Relaxed structures: R-3m Tl2O(0001) on Fd-3m Si(111)

9 cells of Tl2O(0001) on 7 of Si(111), with [11-20] along [2-31]; the film is strained by −3.6% and −3.6% in the plane and +3.2% along its normal. The learned potential PET-MAD placed the film on the substrate, for up to three pairs of terminations. DFT then relaxed up to 6 Å on each side of the interface, with the rest of the substrate held and the rest of the film rigid, and the same atoms of each slab alone.

The interface (7 H, 36 O, 112 Si and 72 Tl atoms), relaxed in r2SCAN+rVV10:
227
Lattice="-1.9202 9.9774 0 -7.6806 -6.6516 0 0 0 64" pbc="T T F"
H -5.749 -3.32 7.211
H -7.669 0.006 7.211
H -3.829 0.006 7.211
H -9.589 3.332 7.211
H -5.749 3.332 7.211
H -1.909 3.332 7.211
H -3.829 6.657 7.211
Si -5.752 -3.322 8.705
Si -7.672 0.004 8.705
Si -3.832 0.004 8.705
Si -9.592 3.33 8.705
Si -5.752 3.33 8.705
Si -1.911 3.33 8.705
Si -3.832 6.655 8.705
Si -7.673 -2.215 9.461
Si -3.833 -2.215 9.461
Si -5.753 1.111 9.461
Si -1.913 1.111 9.461
Si -7.673 4.437 9.461
Si -3.833 4.437 9.461
Si -1.912 7.763 9.461
Si -7.671 -2.214 11.81
Si -3.831 -2.214 11.81
Si -5.751 1.112 11.81
Si -1.911 1.112 11.81
Si -7.671 4.438 11.81
Si -3.831 4.438 11.81
Si -1.911 7.764 11.81
Si -7.671 -4.431 12.59
Si -5.751 -1.106 12.59
Si -1.911 -1.106 12.59
Si -7.671 2.22 12.59
Si -3.831 2.22 12.59
Si -5.751 5.546 12.59
Si -1.91 5.546 12.59
Si -7.681 -4.434 14.937
Si -5.76 -1.109 14.937
Si -1.92 -1.109 14.937
Si -7.681 2.217 14.937
Si -3.84 2.217 14.937
Si -5.76 5.543 14.937
Si -1.92 5.543 14.937
Si -5.76 -3.326 15.721
Si -7.681 0 15.721
Si -3.84 0 15.721
Si 0 0 15.721
Si -5.76 3.326 15.721
Si -1.92 3.326 15.721
Si -3.84 6.652 15.721
Si -5.76 -3.326 18.072
Si -7.681 0 18.072
Si -3.84 0 18.072
Si 0 0 18.072
Si -5.76 3.326 18.072
Si -1.92 3.326 18.072
Si -3.84 6.652 18.072
Si -7.681 -2.217 18.856
Si -3.84 -2.217 18.856
Si -5.76 1.109 18.856
Si -1.92 1.109 18.856
Si -7.681 4.434 18.856
Si -3.84 4.434 18.856
Si -1.92 7.76 18.856
Si -7.681 -2.217 21.208
Si -3.84 -2.217 21.208
Si -5.76 1.109 21.208
Si -1.92 1.109 21.208
Si -7.681 4.434 21.208
Si -3.84 4.434 21.208
Si -1.92 7.76 21.208
Si -7.681 -4.434 21.992
Si -5.76 -1.109 21.992
Si -1.92 -1.109 21.992
Si -7.681 2.217 21.992
Si -3.84 2.217 21.992
Si -5.76 5.543 21.992
Si -1.92 5.543 21.992
Si -7.681 -4.434 24.343
Si -5.76 -1.109 24.343
Si -1.92 -1.109 24.343
Si -7.681 2.217 24.343
Si -3.84 2.217 24.343
Si -5.76 5.543 24.343
Si -1.92 5.543 24.343
Si -5.76 -3.326 25.127
Si -7.681 0 25.127
Si -3.84 0 25.127
Si 0 0 25.127
Si -5.76 3.326 25.127
Si -1.92 3.326 25.127
Si -3.84 6.652 25.127
Si -5.766 -3.331 27.473
Si -7.688 0.001 27.479
Si -3.835 -0.008 27.492
Si -0.012 -0.011 27.479
Si -5.777 3.312 27.491
Si -1.928 3.332 27.49
Si -3.837 6.644 27.48
Si -7.672 -2.212 28.257
Si -3.84 -2.24 28.259
Si -5.762 1.085 28.268
Si -1.912 1.115 28.266
Si -7.704 4.432 28.258
Si -3.865 4.432 28.264
Si -1.924 7.753 28.277
Si -7.719 -2.182 30.62
Si -3.798 -2.225 30.624
Si -5.749 1.116 30.624
Si -1.956 1.111 30.624
Si -7.714 4.376 30.621
Si -3.846 4.393 30.615
Si -1.924 7.743 30.631
Si -5.802 5.503 31.349
Si -7.694 -4.4 31.354
Si -5.729 -1.135 31.359
Si -1.902 -1.094 31.432
Si -7.676 2.171 31.442
Si -3.849 2.205 31.442
Si -1.966 5.53 31.438
Tl -8.3 -0.278 33.933
Tl -9.062 2.982 33.93
Tl -3.818 7.318 33.938
Tl -7.784 -3.789 33.974
Tl -5.196 -1.378 33.977
Tl -2.579 0.766 34.025
Tl -5.737 1.831 34.009
Tl -3.233 4.042 33.989
Tl -6.299 5.151 33.969
O -5.783 -3.339 35.041
O -3.402 -1.205 35.3
O -7.027 3.515 35.32
O -1.145 4.314 35.328
O -1.948 7.782 35.492
O -6.32 -0.151 35.626
O -4.652 5.542 35.617
O -0.587 1.256 35.657
O -3.862 2.194 35.73
Tl -6.353 -5.141 37.086
Tl -3.907 -2.916 37.083
Tl -7.073 -1.912 37.086
Tl -1.306 -0.71 37.082
Tl -7.667 1.492 37.051
Tl -2.583 5.912 37.063
Tl -4.46 0.345 37.171
Tl -1.947 2.648 37.158
Tl -5.17 3.676 37.151
Tl -5.8 -3.382 40.474
Tl -3.24 -1.164 40.474
Tl -6.44 -0.056 40.474
Tl -0.68 1.053 40.474
Tl -3.88 2.161 40.474
Tl -7.08 3.27 40.474
Tl -1.32 4.378 40.474
Tl -4.52 5.487 40.474
Tl -1.96 7.704 40.474
O -6.44 -5.228 42.035
O -3.88 -3.011 42.035
O -7.08 -1.903 42.035
O -1.32 -0.794 42.035
O -4.52 0.315 42.035
O -7.72 1.423 42.035
O -1.96 2.532 42.035
O -5.16 3.64 42.035
O -2.6 5.858 42.035
Tl -7.721 -3.751 43.587
Tl -5.161 -1.534 43.587
Tl -8.361 -0.425 43.587
Tl -2.601 0.683 43.587
Tl -5.801 1.792 43.587
Tl -9.001 2.9 43.587
Tl -3.241 4.009 43.587
Tl -6.441 5.117 43.587
Tl -3.881 7.335 43.587
Tl -5.801 -3.385 47.031
Tl -3.241 -1.168 47.031
Tl -6.441 -0.059 47.031
Tl -0.68 1.05 47.031
Tl -3.881 2.158 47.031
Tl -7.081 3.267 47.031
Tl -1.321 4.375 47.031
Tl -4.521 5.484 47.031
Tl -1.961 7.701 47.031
O -6.441 -5.231 48.586
O -3.881 -3.014 48.586
O -7.081 -1.905 48.586
O -1.321 -0.797 48.586
O -4.521 0.312 48.586
O -7.721 1.42 48.586
O -1.961 2.529 48.586
O -5.161 3.638 48.586
O -2.601 5.855 48.586
Tl -7.722 -3.755 50.146
Tl -5.162 -1.537 50.146
Tl -8.362 -0.429 50.146
Tl -2.602 0.68 50.146
Tl -5.802 1.788 50.146
Tl -9.002 2.897 50.146
Tl -3.242 4.006 50.146
Tl -6.442 5.114 50.146
Tl -3.882 7.331 50.146
Tl -6.436 -5.225 53.663
Tl -3.876 -3.008 53.663
Tl -7.076 -1.899 53.663
Tl -1.315 -0.791 53.663
Tl -4.516 0.318 53.663
Tl -7.716 1.427 53.663
Tl -1.955 2.535 53.663
Tl -5.156 3.644 53.663
Tl -2.595 5.861 53.663
O -7.722 -3.75 55.228
O -5.162 -1.532 55.228
O -8.362 -0.424 55.228
O -2.601 0.685 55.228
O -5.802 1.793 55.228
O -9.002 2.902 55.228
O -3.241 4.011 55.228
O -6.442 5.119 55.228
O -3.881 7.336 55.228
Tl -5.798 -3.381 56.774
Tl -3.238 -1.163 56.774
Tl -6.438 -0.055 56.774
Tl -0.678 1.054 56.774
Tl -3.878 2.162 56.774
Tl -7.078 3.271 56.774
Tl -1.318 4.38 56.774
Tl -4.518 5.488 56.774
Tl -1.958 7.705 56.774

The strained slab of R-3m Tl2O(0001) alone (36 O and 72 Tl atoms), relaxed in r2SCAN+rVV10:
108
Lattice="-1.9202 9.9774 0 -7.6806 -6.6516 0 0 0 36" pbc="T T F"
Tl -7.728 -3.724 6.555
Tl -5.167 -1.507 6.555
Tl -8.367 -0.398 6.555
Tl -2.607 0.711 6.555
Tl -5.807 1.819 6.555
Tl -9.008 2.928 6.554
Tl -3.247 4.036 6.554
Tl -6.447 5.145 6.555
Tl -3.887 7.362 6.554
O -5.807 -3.352 8.116
O -3.247 -1.135 8.116
O -6.447 -0.026 8.116
O -0.687 1.082 8.116
O -3.887 2.191 8.116
O -7.088 3.3 8.116
O -1.327 4.409 8.116
O -4.527 5.517 8.116
O -1.967 7.734 8.115
Tl -6.447 -5.202 9.672
Tl -3.887 -2.985 9.672
Tl -7.087 -1.877 9.672
Tl -1.327 -0.768 9.672
Tl -4.527 0.341 9.673
Tl -7.727 1.449 9.672
Tl -1.967 2.558 9.673
Tl -5.167 3.667 9.673
Tl -2.607 5.884 9.672
Tl -5.806 -3.362 13.156
Tl -3.246 -1.145 13.156
Tl -6.446 -0.037 13.156
Tl -0.686 1.072 13.156
Tl -3.886 2.181 13.156
Tl -7.086 3.289 13.156
Tl -1.326 4.398 13.156
Tl -4.526 5.506 13.156
Tl -1.966 7.724 13.156
O -6.446 -5.209 14.717
O -3.886 -2.992 14.717
O -7.086 -1.883 14.717
O -1.326 -0.775 14.717
O -4.526 0.334 14.717
O -7.726 1.443 14.717
O -1.966 2.551 14.717
O -5.166 3.66 14.717
O -2.606 5.877 14.717
Tl -7.727 -3.732 16.268
Tl -5.167 -1.515 16.268
Tl -8.367 -0.406 16.268
Tl -2.607 0.702 16.268
Tl -5.807 1.811 16.268
Tl -9.007 2.92 16.268
Tl -3.247 4.028 16.268
Tl -6.447 5.137 16.268
Tl -3.887 7.354 16.268
Tl -5.807 -3.365 19.712
Tl -3.247 -1.148 19.712
Tl -6.447 -0.04 19.712
Tl -0.686 1.069 19.712
Tl -3.887 2.178 19.712
Tl -7.087 3.286 19.712
Tl -1.327 4.395 19.712
Tl -4.527 5.503 19.712
Tl -1.967 7.72 19.712
O -6.447 -5.212 21.267
O -3.887 -2.995 21.267
O -7.087 -1.886 21.267
O -1.327 -0.777 21.267
O -4.527 0.331 21.267
O -7.727 1.44 21.267
O -1.967 2.548 21.267
O -5.167 3.657 21.267
O -2.607 5.874 21.267
Tl -7.728 -3.735 22.828
Tl -5.168 -1.518 22.828
Tl -8.368 -0.409 22.828
Tl -2.608 0.699 22.828
Tl -5.808 1.808 22.828
Tl -9.008 2.916 22.828
Tl -3.248 4.025 22.828
Tl -6.448 5.134 22.828
Tl -3.888 7.351 22.828
Tl -6.442 -5.206 26.344
Tl -3.881 -2.989 26.344
Tl -7.082 -1.88 26.344
Tl -1.321 -0.771 26.344
Tl -4.522 0.337 26.344
Tl -7.722 1.446 26.344
Tl -1.961 2.554 26.344
Tl -5.162 3.663 26.344
Tl -2.601 5.88 26.344
O -7.728 -3.73 27.909
O -5.168 -1.513 27.909
O -8.368 -0.405 27.909
O -2.607 0.704 27.909
O -5.808 1.813 27.909
O -9.008 2.921 27.909
O -3.247 4.03 27.909
O -6.448 5.138 27.909
O -3.887 7.356 27.909
Tl -5.804 -3.361 29.455
Tl -3.244 -1.144 29.455
Tl -6.444 -0.035 29.455
Tl -0.684 1.073 29.455
Tl -3.884 2.182 29.455
Tl -7.084 3.29 29.455
Tl -1.324 4.399 29.455
Tl -4.524 5.508 29.455
Tl -1.964 7.725 29.455

The interface (7 H, 36 O, 112 Si and 72 Tl atoms), relaxed in r2SCAN+rVV10:
227
Lattice="-1.9202 9.9774 0 -7.6806 -6.6516 0 0 0 64" pbc="T T F"
H -5.749 -3.32 7.185
H -7.669 0.006 7.185
H -3.829 0.006 7.185
H -9.589 3.332 7.185
H -5.749 3.332 7.185
H -1.909 3.332 7.185
H -3.829 6.657 7.185
Si -5.752 -3.322 8.679
Si -7.672 0.004 8.679
Si -3.832 0.004 8.679
Si -9.592 3.33 8.679
Si -5.752 3.33 8.679
Si -1.911 3.33 8.679
Si -3.832 6.655 8.679
Si -7.673 -2.215 9.435
Si -3.833 -2.215 9.435
Si -5.753 1.111 9.435
Si -1.913 1.111 9.435
Si -7.673 4.437 9.435
Si -3.833 4.437 9.435
Si -1.912 7.763 9.435
Si -7.671 -2.214 11.784
Si -3.831 -2.214 11.784
Si -5.751 1.112 11.784
Si -1.911 1.112 11.784
Si -7.671 4.438 11.784
Si -3.831 4.438 11.784
Si -1.911 7.764 11.784
Si -7.671 -4.431 12.564
Si -5.751 -1.106 12.564
Si -1.911 -1.106 12.564
Si -7.671 2.22 12.564
Si -3.831 2.22 12.564
Si -5.751 5.546 12.564
Si -1.91 5.546 12.564
Si -7.681 -4.434 14.91
Si -5.76 -1.109 14.91
Si -1.92 -1.109 14.91
Si -7.681 2.217 14.91
Si -3.84 2.217 14.91
Si -5.76 5.543 14.91
Si -1.92 5.543 14.91
Si -5.76 -3.326 15.694
Si -7.681 0 15.694
Si -3.84 0 15.694
Si 0 0 15.694
Si -5.76 3.326 15.694
Si -1.92 3.326 15.694
Si -3.84 6.652 15.694
Si -5.76 -3.326 18.046
Si -7.681 0 18.046
Si -3.84 0 18.046
Si 0 0 18.046
Si -5.76 3.326 18.046
Si -1.92 3.326 18.046
Si -3.84 6.652 18.046
Si -7.681 -2.217 18.83
Si -3.84 -2.217 18.83
Si -5.76 1.109 18.83
Si -1.92 1.109 18.83
Si -7.681 4.434 18.83
Si -3.84 4.434 18.83
Si -1.92 7.76 18.83
Si -7.681 -2.217 21.182
Si -3.84 -2.217 21.182
Si -5.76 1.109 21.182
Si -1.92 1.109 21.182
Si -7.681 4.434 21.182
Si -3.84 4.434 21.182
Si -1.92 7.76 21.182
Si -7.681 -4.434 21.965
Si -5.76 -1.109 21.965
Si -1.92 -1.109 21.965
Si -7.681 2.217 21.965
Si -3.84 2.217 21.965
Si -5.76 5.543 21.965
Si -1.92 5.543 21.965
Si -7.681 -4.434 24.317
Si -5.76 -1.109 24.317
Si -1.92 -1.109 24.317
Si -7.681 2.217 24.317
Si -3.84 2.217 24.317
Si -5.76 5.543 24.317
Si -1.92 5.543 24.317
Si -5.76 -3.326 25.101
Si -7.681 0 25.101
Si -3.84 0 25.101
Si 0 0 25.101
Si -5.76 3.326 25.101
Si -1.92 3.326 25.101
Si -3.84 6.652 25.101
Si -5.764 -3.331 27.445
Si -7.689 0.002 27.453
Si -3.835 -0.007 27.465
Si -5.776 3.312 27.464
Si -1.927 3.332 27.463
Si -3.835 6.645 27.454
Si -1.931 9.965 27.453
Si -7.671 -2.213 28.226
Si -3.838 -2.24 28.231
Si -5.762 1.086 28.241
Si -1.91 1.115 28.238
Si -7.703 4.433 28.229
Si -3.864 4.433 28.238
Si -1.923 7.754 28.259
Si -7.716 -2.182 30.588
Si -3.796 -2.223 30.597
Si -5.746 1.118 30.596
Si -1.954 1.111 30.594
Si -7.711 4.378 30.593
Si -3.842 4.393 30.589
Si -1.923 7.743 30.616
Si -7.691 -4.399 31.325
Si -5.729 -1.133 31.33
Si -5.799 5.505 31.323
Si -1.905 -1.091 31.412
Si -7.67 2.175 31.418
Si -3.846 2.205 31.416
Si -1.96 5.523 31.416
Tl -7.781 -3.772 33.942
Tl -5.197 -1.359 33.946
Tl -8.311 -0.255 33.917
Tl -9.056 2.988 33.909
Tl -6.29 5.175 33.941
Tl -3.808 7.337 33.927
Tl -2.575 0.784 33.994
Tl -5.739 1.842 33.982
Tl -3.241 4.062 33.963
O -5.781 -3.322 35.01
O -3.404 -1.185 35.266
O -7.017 3.536 35.28
O -1.151 4.329 35.293
O -1.947 7.807 35.514
O -6.321 -0.146 35.598
O -0.572 1.276 35.62
O -4.659 5.569 35.61
O -3.854 2.215 35.704
Tl -7.662 1.502 37.043
Tl -2.588 5.92 37.048
Tl -6.349 -5.131 37.05
Tl -3.918 -2.893 37.055
Tl -7.075 -1.901 37.053
Tl -1.309 -0.684 37.059
Tl -4.466 0.364 37.147
Tl -1.94 2.655 37.131
Tl -5.172 3.689 37.126
Tl -7.695 -3.616 40.487
Tl -5.135 -1.399 40.487
Tl -8.335 -0.29 40.487
Tl -2.575 0.818 40.487
Tl -5.775 1.927 40.487
Tl -8.975 3.035 40.487
Tl -3.215 4.144 40.487
Tl -6.415 5.253 40.487
Tl -3.855 7.47 40.487
O -5.775 -3.245 42.042
O -3.215 -1.028 42.042
O -6.415 0.08 42.042
O -0.655 1.189 42.042
O -3.855 2.298 42.042
O -7.055 3.406 42.042
O -1.295 4.515 42.042
O -4.495 5.623 42.042
O -1.935 7.841 42.042
Tl -6.416 -5.095 43.602
Tl -3.856 -2.877 43.602
Tl -7.056 -1.769 43.602
Tl -1.296 -0.66 43.602
Tl -4.496 0.449 43.602
Tl -7.696 1.557 43.602
Tl -1.936 2.666 43.602
Tl -5.136 3.774 43.602
Tl -2.576 5.992 43.602
Tl -5.774 -3.244 47.075
Tl -3.214 -1.026 47.075
Tl -6.414 0.082 47.075
Tl -0.654 1.191 47.075
Tl -3.854 2.3 47.075
Tl -7.054 3.408 47.075
Tl -1.294 4.517 47.075
Tl -4.494 5.625 47.075
Tl -1.934 7.843 47.075
O -6.414 -5.09 48.636
O -3.854 -2.873 48.636
O -7.054 -1.765 48.636
O -1.294 -0.656 48.636
O -4.494 0.453 48.636
O -7.694 1.561 48.636
O -1.934 2.67 48.636
O -5.134 3.779 48.636
O -2.574 5.996 48.636
Tl -7.695 -3.613 50.188
Tl -5.135 -1.396 50.188
Tl -8.335 -0.287 50.188
Tl -2.575 0.821 50.188
Tl -5.775 1.93 50.188
Tl -8.976 3.038 50.188
Tl -3.215 4.147 50.188
Tl -6.415 5.256 50.188
Tl -3.855 7.473 50.188
Tl -5.77 -3.247 53.689
Tl -3.21 -1.03 53.689
Tl -6.41 0.079 53.689
Tl -0.65 1.187 53.689
Tl -3.85 2.296 53.689
Tl -7.05 3.405 53.689
Tl -1.29 4.513 53.689
Tl -4.49 5.622 53.689
Tl -1.93 7.839 53.689
O -6.415 -5.096 55.255
O -3.855 -2.879 55.255
O -7.055 -1.77 55.255
O -1.295 -0.661 55.255
O -4.495 0.447 55.255
O -7.695 1.556 55.255
O -1.935 2.664 55.255
O -5.135 3.773 55.255
O -2.575 5.99 55.255
Tl -7.692 -3.619 56.801
Tl -5.131 -1.401 56.801
Tl -8.332 -0.293 56.801
Tl -2.571 0.816 56.801
Tl -5.771 1.924 56.801
Tl -8.972 3.033 56.801
Tl -3.211 4.142 56.801
Tl -6.412 5.25 56.801
Tl -3.851 7.467 56.801

The strained slab of R-3m Tl2O(0001) alone (36 O and 72 Tl atoms), relaxed in r2SCAN+rVV10:
108
Lattice="-1.9202 9.9774 0 -7.6806 -6.6516 0 0 0 36" pbc="T T F"
Tl -7.713 -3.681 6.525
Tl -5.153 -1.464 6.525
Tl -8.353 -0.355 6.525
Tl -2.593 0.753 6.525
Tl -5.793 1.862 6.525
Tl -8.993 2.971 6.525
Tl -3.233 4.079 6.525
Tl -6.433 5.188 6.525
Tl -3.873 7.405 6.525
O -5.793 -3.311 8.083
O -3.233 -1.093 8.083
O -6.434 0.015 8.083
O -0.673 1.124 8.083
O -3.873 2.232 8.083
O -7.074 3.341 8.083
O -1.313 4.449 8.083
O -4.513 5.558 8.083
O -1.953 7.775 8.083
Tl -6.434 -5.161 9.637
Tl -3.873 -2.944 9.637
Tl -7.074 -1.836 9.637
Tl -1.313 -0.727 9.637
Tl -4.513 0.382 9.637
Tl -7.714 1.49 9.637
Tl -1.953 2.599 9.637
Tl -5.154 3.707 9.637
Tl -2.593 5.925 9.637
Tl -7.708 -3.683 13.15
Tl -5.148 -1.466 13.15
Tl -8.348 -0.358 13.15
Tl -2.588 0.751 13.15
Tl -5.788 1.86 13.15
Tl -8.988 2.968 13.15
Tl -3.228 4.077 13.15
Tl -6.428 5.186 13.15
Tl -3.868 7.403 13.15
O -5.788 -3.312 14.705
O -3.228 -1.095 14.705
O -6.428 0.013 14.705
O -0.667 1.122 14.705
O -3.868 2.23 14.705
O -7.068 3.339 14.705
O -1.307 4.448 14.705
O -4.508 5.556 14.705
O -1.948 7.774 14.705
Tl -6.429 -5.162 16.265
Tl -3.869 -2.944 16.265
Tl -7.069 -1.836 16.265
Tl -1.309 -0.727 16.265
Tl -4.509 0.381 16.265
Tl -7.709 1.49 16.265
Tl -1.949 2.599 16.265
Tl -5.149 3.707 16.265
Tl -2.589 5.924 16.265
Tl -5.787 -3.311 19.738
Tl -3.227 -1.093 19.738
Tl -6.427 0.015 19.738
Tl -0.667 1.124 19.738
Tl -3.867 2.232 19.738
Tl -7.067 3.341 19.738
Tl -1.307 4.45 19.738
Tl -4.507 5.558 19.738
Tl -1.947 7.775 19.738
O -6.427 -5.157 21.299
O -3.867 -2.94 21.299
O -7.067 -1.832 21.299
O -1.307 -0.723 21.299
O -4.507 0.386 21.299
O -7.707 1.494 21.299
O -1.947 2.603 21.299
O -5.147 3.711 21.299
O -2.587 5.929 21.299
Tl -7.708 -3.68 22.85
Tl -5.148 -1.463 22.85
Tl -8.348 -0.354 22.85
Tl -2.588 0.754 22.85
Tl -5.788 1.863 22.85
Tl -8.988 2.971 22.85
Tl -3.228 4.08 22.85
Tl -6.428 5.189 22.85
Tl -3.868 7.406 22.85
Tl -5.783 -3.314 26.352
Tl -3.223 -1.097 26.352
Tl -6.423 0.012 26.352
Tl -0.662 1.12 26.352
Tl -3.863 2.229 26.352
Tl -7.063 3.337 26.352
Tl -1.303 4.446 26.352
Tl -4.503 5.555 26.352
Tl -1.943 7.772 26.352
O -6.428 -5.163 27.918
O -3.868 -2.946 27.918
O -7.068 -1.837 27.918
O -1.308 -0.728 27.918
O -4.508 0.38 27.918
O -7.708 1.489 27.918
O -1.948 2.597 27.918
O -5.148 3.706 27.918
O -2.588 5.923 27.918
Tl -7.705 -3.686 29.464
Tl -5.144 -1.469 29.464
Tl -8.345 -0.36 29.464
Tl -2.584 0.749 29.464
Tl -5.784 1.857 29.464
Tl -8.985 2.966 29.464
Tl -3.224 4.075 29.464
Tl -6.424 5.183 29.464
Tl -3.864 7.4 29.464
